Relaxed structures from a DFT study of gaseous Zr(OtBu); name: (tert-butoxo)zirconium

They can include metastable forms and fragments. An ion may have rearranged or come apart. Learned potentials proposed many of the starting structures.

The neutral form of Zr(OtBu) (4 C, 9 H, 1 O and 1 Zr atoms, doublet), relaxed in ωB97X-D3(BJ):
15
pbc="F F F"
Zr 2.092 -1.931 1.874
C 0.883 1.123 -0.443
C 0.076 -0.069 0.069
C -1.072 0.383 0.971
C -0.433 -0.933 -1.086
O 0.952 -0.877 0.858
H 1.731 0.777 -1.054
H 0.251 1.78 -1.061
H 1.278 1.708 0.401
H -1.78 1.012 0.408
H -1.615 -0.489 1.366
H -0.684 0.966 1.82
H -1.116 -0.354 -1.728
H 0.41 -1.286 -1.699
H -0.974 -1.809 -0.698

The cation of Zr(OtBu) (4 C, 9 H, 1 O and 1 Zr atoms, charge +1, triplet), relaxed in ωB97X-D3(BJ):
15
pbc="F F F"
Zr -0.434 -1.474 -3.01
C -0.839 1.237 -0.113
C -0.012 -0.041 -0.084
C -0.513 -1.036 0.955
C 1.48 0.233 0.044
O -0.203 -0.687 -1.4
H -0.735 1.763 0.848
H -1.906 1.013 -0.265
H -0.493 1.912 -0.91
H -0.394 -0.607 1.96
H -1.58 -1.26 0.803
H 0.063 -1.973 0.913
H 1.683 0.716 1.011
H 1.826 0.907 -0.754
H 2.057 -0.704 0.002

The anion of Zr(OtBu) (4 C, 9 H, 1 O and 1 Zr atoms, charge -1, triplet), relaxed in ωB97X-D3(BJ):
15
pbc="F F F"
Zr 1.874 -2.051 2.13
C 0.777 1.283 -0.128
C 0.094 -0.076 0.091
C -1.282 0.127 0.745
C -0.065 -0.806 -1.252
O 0.889 -0.849 0.935
H 1.774 1.13 -0.573
H 0.184 1.933 -0.795
H 0.911 1.791 0.84
H -1.948 0.738 0.111
H -1.756 -0.852 0.923
H -1.159 0.626 1.719
H -0.687 -0.228 -1.958
H 0.926 -0.974 -1.703
H -0.533 -1.79 -1.086
